Relaxed structures: Zr5Si3 on CdZnTe2(110)

The contact is strained to fit the semiconductor's face, in one or more orientations, and the learned potential PET-MAD chose the terminations. DFT then relaxed each cell, with the semiconductor's middle held.

A periodic cell with two interfaces (Cd20Si32Te42Zn18Zr57), relaxed in r2SCAN:
169
Lattice="4.4678 6.3763 0 -8.9355 6.3763 0 -3.6916 0.681 49.4649" pbc="T T T"
Zn -8.935 6.376 1.117
Zn -4.468 6.376 1.117
Zn 0 6.376 1.117
Te -6.702 7.841 1.117
Te -2.234 7.841 1.117
Te 2.234 7.841 1.117
Cd -2.234 3.188 3.351
Te -4.468 4.912 3.351
Te 0 4.912 3.351
Cd -6.702 9.565 3.351
Cd -2.234 9.565 3.351
Te -4.468 11.288 3.351
Te -2.234 1.465 5.585
Zn -8.935 6.376 5.585
Zn -4.468 6.376 5.585
Zn 0 6.376 5.585
Te -6.702 7.841 5.585
Te -2.234 7.841 5.585
Te -0.062 4.74 7.664
Cd -2.265 9.68 7.747
Te -4.409 4.9 7.814
Cd -6.635 9.589 7.821
Te -4.472 11.376 7.867
Cd -2.274 2.969 8.007
Zn 0.031 6.622 9.409
Zn -4.502 6.772 9.671
Te -2.161 7.943 9.954
Te -6.749 7.99 10.135
Te -2.321 1.371 10.305
Zn -8.931 6.329 10.277
Te -3.893 10.958 12.345
Cd -1.555 9.057 12.62
Cd -6.167 9.034 12.824
Te -0.409 2.662 13.106
Te -1.778 5.925 13.064
Te -5.005 6.24 13.079
Te 1.659 5.812 13.533
Zr -6.143 4.509 15.027
Zr -0.5 7.613 15.071
Zr -5.062 10.911 15.102
Zr -1.605 1.361 15.266
Zr -1.057 4.473 15.452
Zr -3.307 6.093 15.542
Zr -7.75 9.324 15.528
Zr -5.561 7.706 15.557
Si -3.57 3.363 16.002
Si -3.084 8.819 16.002
Si -8.005 6.555 16.064
Si 1.339 5.65 16.252
Si -5.298 5.653 17.504
Si -1.298 6.506 17.517
Si -5.783 9.728 17.543
Si -0.783 2.489 17.585
Zr -1.085 9.276 17.93
Zr 1.16 7.706 17.991
Zr -3.304 10.878 17.958
Zr -5.54 12.473 17.996
Zr -2.755 4.482 18.492
Zr -7.217 7.681 18.522
Zr -3.859 7.694 18.514
Zr 0.593 4.508 18.617
Zr -1.052 2.136 20.299
Si -3.939 2.826 20.287
Zr -5.519 5.317 20.262
Si -8.385 6.001 20.295
Si 1.792 6.219 20.314
Zr -1.086 6.89 20.276
Si -2.672 9.39 20.279
Zr -5.547 10.074 20.28
Zr -2.752 4.492 22.069
Zr 0.627 4.546 22.102
Zr -7.221 7.678 22.075
Zr -3.842 7.731 22.074
Zr 1.17 7.712 22.617
Zr -1.066 9.299 22.604
Zr -3.295 10.891 22.605
Zr -5.53 12.491 22.613
Si -0.812 2.484 23.02
Si -5.276 5.67 23.006
Si -1.318 6.555 23.016
Si -5.783 9.74 23.013
Si -3.556 3.371 24.572
Si 1.423 5.676 24.58
Si -8.021 6.553 24.574
Si -3.046 8.858 24.568
Zr -1.067 4.52 24.983
Zr -3.295 6.113 24.98
Zr -5.532 7.704 24.976
Zr -7.767 9.301 24.977
Zr -1.608 1.358 25.512
Zr -6.077 4.547 25.505
Zr -0.516 7.68 25.514
Zr -4.991 10.868 25.5
Si -0.445 3.03 27.295
Zr -3.319 3.71 27.312
Zr 1.191 5.327 27.305
Si -1.696 6.013 27.308
Si -4.902 6.208 27.295
Zr -7.786 6.901 27.302
Zr -3.279 8.51 27.302
Si -6.161 9.199 27.286
Zr -6.095 4.529 29.047
Zr -4.985 10.886 29.039
Zr -1.61 1.335 29.058
Zr -0.506 7.666 29.112
Zr -1.062 4.514 29.628
Zr -3.313 6.103 29.638
Zr -5.534 7.719 29.606
Zr -7.771 9.292 29.604
Si -3.548 3.353 30.045
Si -8.013 6.523 30.039
Si -3.038 8.853 30.025
Si -7.487 12.043 30.031
Si -5.352 5.663 31.514
Si -9.767 8.838 31.532
Si -5.794 9.789 31.496
Si -1.304 6.552 31.595
Zr -3.282 1.292 32.015
Zr -5.553 2.899 31.967
Zr -7.814 4.497 32.076
Zr -9.967 6.135 32.129
Zr -7.277 7.72 32.435
Zr -8.281 10.906 32.433
Zr -2.74 4.496 32.521
Zr -3.873 7.744 32.462
Zr -1.069 6.798 34.269
Cd -5.913 9.511 34.318
Te -3.993 2.865 34.414
Cd -9.568 9.471 34.537
Te -7.993 6.068 34.661
Cd -2.731 9.481 34.696
Te -7.205 12.345 34.691
Te -3.758 6.19 34.917
Zn 0.876 7.207 37.164
Te -1.609 8.421 37.231
Te -10.283 8.615 37.188
Te -5.953 8.68 37.176
Zn -8.098 7.14 37.26
Zn -3.887 7.101 37.477
Cd -1.384 3.928 39.429
Te -8.13 5.589 39.413
Cd -5.938 10.306 39.441
Te -8.136 12.062 39.383
Cd -5.955 3.82 39.46
Te -3.725 5.499 39.522
Te -10.371 8.539 41.635
Te -5.927 8.542 41.643
Zn -8.144 7.059 41.652
Zn -3.722 7.053 41.678
Zn 0.794 7.078 41.661
Te -1.474 8.486 41.674
Cd -5.926 3.869 43.88
Cd -1.458 3.869 43.88
Te -8.159 5.593 43.88
Te -3.692 5.593 43.88
Cd -5.926 10.245 43.88
Te -8.159 11.969 43.88
Zn -8.159 7.057 46.114
Zn -3.692 7.057 46.114
Zn 0.776 7.057 46.114
Te -10.393 8.522 46.114
Te -5.926 8.522 46.114
Te -1.458 8.522 46.114
Cd -5.926 3.869 48.348
Cd -1.458 3.869 48.348
Te -8.159 5.593 48.348
Te -3.692 5.593 48.348
Cd -5.926 10.245 48.348
Te -8.159 11.969 48.348
